Relaxed surfaces of Ge2Te3 (P-31m)

Miller indices refer to the conventional cell with roughly a = 7.0 Å, c = 7.3 Å. A slab's termination, or an adsorbate's site, needn't be the most stable one. Unless it was free, the lattice is the bulk crystal's, which may come from another functional.

A (0001) slab (8 Ge and 12 Te atoms), relaxed in r2SCAN+rVV10:
20
Lattice="6.9357 0 0 -3.4678 6.0065 0 0 0 25.139" pbc="T T F"
Te 4.448 0 7.14
Te 1.244 2.154 7.14
Te -2.224 3.852 7.14
Ge 0 0 7.826
Ge 3.468 2.002 9.023
Ge 0 4.004 9.023
Ge 0 0 10.241
Te 2.482 0 10.925
Te -1.241 2.149 10.925
Te 2.227 3.857 10.925
Te 4.454 0 14.214
Te 1.241 2.149 14.214
Te -2.227 3.857 14.214
Ge 0 0 14.898
Ge 3.468 2.002 16.116
Ge 0 4.004 16.116
Ge 0 0 17.313
Te 2.487 0 17.999
Te -1.244 2.154 17.999
Te 2.224 3.852 17.999

A (10-13) slab (20 Ge and 30 Te atoms), relaxed in r2SCAN+rVV10:
50
Lattice="6.9357 0 0 3.4678 19.3603 0 0 0 28.1545" pbc="T T F"
Te 8.549 18.106 7.553
Te 4.732 15.787 7.799
Te 8.25 13.75 8.604
Ge 7.186 16.084 8.584
Te 4.717 12.036 9.33
Ge 3.546 17.646 9.267
Te 7.944 10.068 10.069
Te 5.45 19.121 10.348
Ge 3.491 14.298 10.476
Ge 3.483 10.267 10.751
Ge 6.812 16.908 10.81
Te 4.737 8.023 10.874
Ge 6.953 12.591 11.122
Te 1.261 6.466 11.517
Te 9.288 17.092 11.579
Te 4.445 4.477 12.32
Te 5.711 15.123 12.286
Ge 6.938 8.868 12.568
Te 9.205 13.403 12.849
Ge 6.932 4.741 12.954
Ge 3.488 11.134 12.997
Te 1.233 2.491 13.121
Ge 3.479 7.024 13.34
Te 5.968 11.433 13.598
Te 4.699 0.934 13.704
Te 2.237 9.422 14.45
Te 4.435 18.283 14.557
Ge 3.456 3.333 14.814
Te 5.703 7.865 15.033
Ge 6.94 5.616 15.201
Ge 6.915 18.583 15.157
Te 8.134 16.314 15.305
Ge 6.933 1.488 15.586
Te 2.491 5.879 15.834
Te 4.692 14.593 15.868
Te 5.675 3.891 16.637
Te 8.051 12.625 16.576
Ge 3.451 17.126 17.033
Te 2.199 2.334 17.28
Ge 3.592 12.809 17.344
Ge 3.453 0.089 17.404
Ge 6.912 15.419 17.679
Te 4.953 10.596 17.806
Te 5.927 0.289 18.086
Te 5.687 17.681 18.825
Ge 6.857 12.071 18.887
Ge 3.217 13.633 19.571
Te 9.089 15.967 19.55
Te 5.671 13.93 20.355
Te 8.79 11.61 20.601

A (10-12) slab (16 Ge and 24 Te atoms), relaxed in r2SCAN+rVV10:
40
Lattice="6.9357 0 0 0 13.944 0 0 0 28.8654" pbc="T T F"
Te 5.058 13.739 7.449
Te 1.237 11.474 8.087
Ge 3.695 11.912 8.797
Te 4.773 9.619 9.193
Ge 0.053 13.557 9.214
Te 1.958 1.248 10.03
Te 1.234 8.048 10.188
Ge 3.327 13.092 10.86
Ge 0.006 10.464 10.961
Te 4.462 6.222 11.238
Te 5.803 13.396 11.589
Ge 6.935 6.542 11.881
Ge 3.474 8.895 11.861
Te 1.255 4.352 12.366
Te 2.226 11.574 12.609
Te 4.716 2.919 13.201
Te 5.728 9.965 13.457
Ge 3.455 5.459 13.887
Ge 0.01 7.75 13.964
Te 0.974 1.066 14.364
Te 2.494 8.138 14.502
Ge 3.458 1.455 14.902
Ge 0.013 3.746 14.979
Te 4.676 13.183 15.409
Te 5.687 6.286 15.664
Te 1.242 11.574 16.256
Te 2.213 4.852 16.499
Ge 6.93 0.31 17.004
Ge 3.469 2.663 16.984
Te 4.601 9.753 17.276
Te 5.942 2.982 17.628
Ge 3.462 12.685 17.904
Ge 0.141 10.057 18.006
Te 2.234 1.157 18.677
Te 1.51 7.956 18.836
Ge 3.415 9.591 19.651
Te 5.631 13.529 19.673
Ge 6.709 11.236 20.069
Te 2.231 11.674 20.779
Te 5.346 9.409 21.416
